Relaxed crystal structures

MoZn5 (Cmmm), relaxed in r2SCAN:
{"group": "Cmmm", "cell": {"a": 3.791, "b": 11.47, "c": 3.876}, "sites": [["Mo", "2a", 0, 0, 0], ["Zn", "2c", 0.5, 0, 0.5], ["Zn", "4i", 0, 0.3279, 0], ["Zn", "4j", 0, 0.1649, 0.5]]}

CoZn (P4/mmm), relaxed in r2SCAN:
{"group": "P4/mmm", "cell": {"a": 2.623, "c": 3.511}, "sites": [["Co", "1a", 0, 0, 0], ["Zn", "1d", 0.5, 0.5, 0.5]]}

CoRhZn2 (I4/mmm), relaxed in r2SCAN:
{"group": "I4/mmm", "cell": {"a": 3.885, "c": 6.859}, "sites": [["Co", "2a", 0, 0, 0], ["Rh", "2b", 0, 0, 0.5], ["Zn", "4d", 0, 0.5, 0.25]]}

CoPdZn2 (I4/mmm), relaxed in r2SCAN:
{"group": "I4/mmm", "cell": {"a": 3.921, "c": 6.895}, "sites": [["Co", "2a", 0, 0, 0], ["Pd", "2b", 0, 0, 0.5], ["Zn", "4d", 0, 0.5, 0.25]]}

CoRh3Zn4 (Im-3m), relaxed in r2SCAN:
{"group": "Im-3m", "cell": {"a": 5.949}, "sites": [["Co", "2a", 0, 0, 0], ["Rh", "6b", 0, 0.5, 0.5], ["Zn", "8c", 0.25, 0.25, 0.25]]}

CoPdZn2 (Fm-3m), relaxed in PBEsol:
{"group": "Fm-3m", "cell": {"a": 5.852}, "sites": [["Co", "4a", 0, 0, 0], ["Pd", "4b", 0.5, 0.5, 0.5], ["Zn", "8c", 0.25, 0.25, 0.25]]}

CoPdZn2 (P4/mmm), relaxed in r2SCAN:
{"group": "P4/mmm", "cell": {"a": 2.842, "c": 6.482}, "sites": [["Co", "1a", 0, 0, 0], ["Pd", "1b", 0, 0, 0.5], ["Zn", "2h", 0.5, 0.5, 0.2397]]}

CoIrZn2 (I4/mmm), relaxed in r2SCAN:
{"group": "I4/mmm", "cell": {"a": 3.866, "c": 7.012}, "sites": [["Co", "2a", 0, 0, 0], ["Ir", "2b", 0, 0, 0.5], ["Zn", "4d", 0, 0.5, 0.25]]}

CoZn (Pmma), relaxed in r2SCAN:
{"group": "Pmma", "cell": {"a": 4.205, "b": 2.514, "c": 4.544}, "sites": [["Co", "2f", 0.25, 0.5, 0.8557], ["Zn", "2e", 0.25, 0, 0.3432]]}

CoZn (P21/m), relaxed in r2SCAN:
{"group": "P2_1/m", "cell": {"a": 2.519, "b": 4.143, "c": 4.696, "beta": 96.69}, "sites": [["Co", "2e", 0.5762, 0.25, 0.8711], ["Zn", "2e", 0.076, 0.25, 0.3565]]}

CoZn (C2221), relaxed in r2SCAN:
{"group": "C222_1", "cell": {"a": 8.802, "b": 8.884, "c": 6.261}, "sites": [["Co", "4a", 0.0405, 0, 0], ["Co", "8c", 0.1234, 0.1891, 0.6846], ["Co", "8c", 0.1938, 0.3763, 0.4394], ["Zn", "4b", 0, 0.5454, 0.25], ["Zn", "8c", 0.0852, 0.2864, 0.0761], ["Zn", "8c", 0.2037, 0.0858, 0.3214]]}

CoZn (P4/nmm), relaxed in r2SCAN:
{"group": "P4/nmm", "origin": 2, "cell": {"a": 2.771, "c": 6.366}, "sites": [["Co", "2c", 0.25, 0.25, 0.1026], ["Zn", "2c", 0.25, 0.25, 0.6429]]}

CoZn (R-3m), relaxed in r2SCAN:
{"group": "R-3m", "cell": {"a": 2.57, "c": 12.67}, "sites": [["Co", "3a", 0, 0, 0], ["Zn", "3b", 0, 0, 0.5]]}
